Relaxed crystal structures

SnO2 (P2/m), relaxed in HSE06:
{"group": "P2/m", "cell": {"a": 4.818, "b": 3.18, "c": 7.307, "beta": 104.73}, "sites": [["Sn", "1a", 0, 0, 0], ["Sn", "2n", 0.6349, 0.5, 0.3245], ["O", "2m", 0.7254, 0, 0.1754], ["O", "2n", 0.2267, 0.5, 0.1462], ["O", "1g", 0.5, 0, 0.5], ["O", "1f", 0, 0.5, 0.5]]}

SnO2 (Cmmm), relaxed in HSE06:
{"group": "Cmmm", "cell": {"a": 6.626, "b": 13.702, "c": 3.231}, "sites": [["Sn", "4i", 0, 0.1222, 0], ["Sn", "4j", 0, 0.3632, 0.5], ["O", "2d", 0, 0, 0.5], ["O", "2c", 0.5, 0, 0.5], ["O", "4j", 0, 0.2115, 0.5], ["O", "8p", 0.3, 0.1394, 0]]}

SnO2 (Cmmm), relaxed in HSE06:
{"group": "Cmmm", "cell": {"a": 6.624, "b": 14.119, "c": 3.34}, "sites": [["Sn", "4i", 0, 0.1365, 0], ["Sn", "4j", 0, 0.3654, 0.5], ["O", "2a", 0, 0, 0], ["O", "2c", 0.5, 0, 0.5], ["O", "4j", 0, 0.213, 0.5], ["O", "8p", 0.3071, 0.1468, 0]]}

SnO2 (Imm2), relaxed in HSE06:
{"group": "Imm2", "cell": {"a": 3.197, "b": 19.496, "c": 4.78}, "sites": [["Sn", "4d", 0, 0.0722, -0.0095], ["Sn", "4d", 0, 0.6897, 0], ["O", "2b", 0, 0.5, 0.657], ["O", "2a", 0, 0, 0.707], ["O", "4d", 0, 0.6266, 0.3417], ["O", "4d", 0, 0.136, 0.3311], ["O", "4d", 0, 0.2411, 0.6749]]}

SnO2 (C2/m), relaxed in HSE06:
{"group": "C2/m", "cell": {"a": 12.989, "b": 3.96, "c": 6.797, "beta": 107.04}, "sites": [["Sn", "4i", 0.1942, 0, 0.2903], ["Sn", "4i", 0.1016, 0, 0.7108], ["O", "4i", 0.1208, 0, 0.0026], ["O", "4i", 0.2614, 0, 0.6429], ["O", "4i", 0.062, 0, 0.3878], ["O", "4i", 0.3542, 0, 0.2909]]}

SnO2 (Imm2), relaxed in HSE06:
{"group": "Imm2", "cell": {"a": 3.166, "b": 14.633, "c": 4.629}, "sites": [["Sn", "2a", 0, 0, 0], ["Sn", "4d", 0, 0.6677, 0.0144], ["O", "4d", 0, 0.5834, 0.3718], ["O", "4d", 0, 0.0928, 0.3502], ["O", "4d", 0, 0.2373, 0.6897]]}

SnO2 (Cmmm), relaxed in HSE06:
{"group": "Cmmm", "cell": {"a": 3.923, "b": 14.883, "c": 4.046}, "sites": [["Sn", "2a", 0, 0, 0], ["Sn", "4j", 0, 0.1634, 0.5], ["O", "2d", 0, 0, 0.5], ["O", "2b", 0.5, 0, 0], ["O", "4i", 0, 0.1394, 0], ["O", "4j", 0, 0.3041, 0.5]]}

SnO2 (Cm), relaxed in HSE06:
{"group": "Cm", "cell": {"a": 10.148, "b": 4.021, "c": 6.243, "beta": 110.35}, "sites": [["Sn", "2a", 0, 0, 0], ["Sn", "2a", 0.733, 0, 0.3352], ["Sn", "2a", 0.6621, 0, 0.7681], ["O", "2a", 0.5435, 0, -0.0099], ["O", "2a", 0.1879, 0, 0.2729], ["O", "2a", 0.1305, 0, 0.808], ["O", "2a", 0.8291, 0, 0.0941], ["O", "2a", 0.8408, 0, 0.6795], ["O", "2a", 0.5651, 0, 0.4376]]}

SnO2 (Imm2), relaxed in r2SCAN:
{"group": "Imm2", "cell": {"a": 3.179, "b": 14.665, "c": 4.627}, "sites": [["Sn", "2a", 0, 0, 0], ["Sn", "4d", 0, 0.3324, 0.015], ["O", "4d", 0, 0.0925, 0.3523], ["O", "4d", 0, 0.2375, 0.6899], ["O", "4d", 0, 0.4161, 0.3745]]}
